Relaxed crystal structures

InAl3 (Pm-3m), relaxed in r2SCAN:
{"group": "Pm-3m", "cell": {"a": 4.194}, "sites": [["In", "1a", 0, 0, 0], ["Al", "3c", 0, 0.5, 0.5]]}
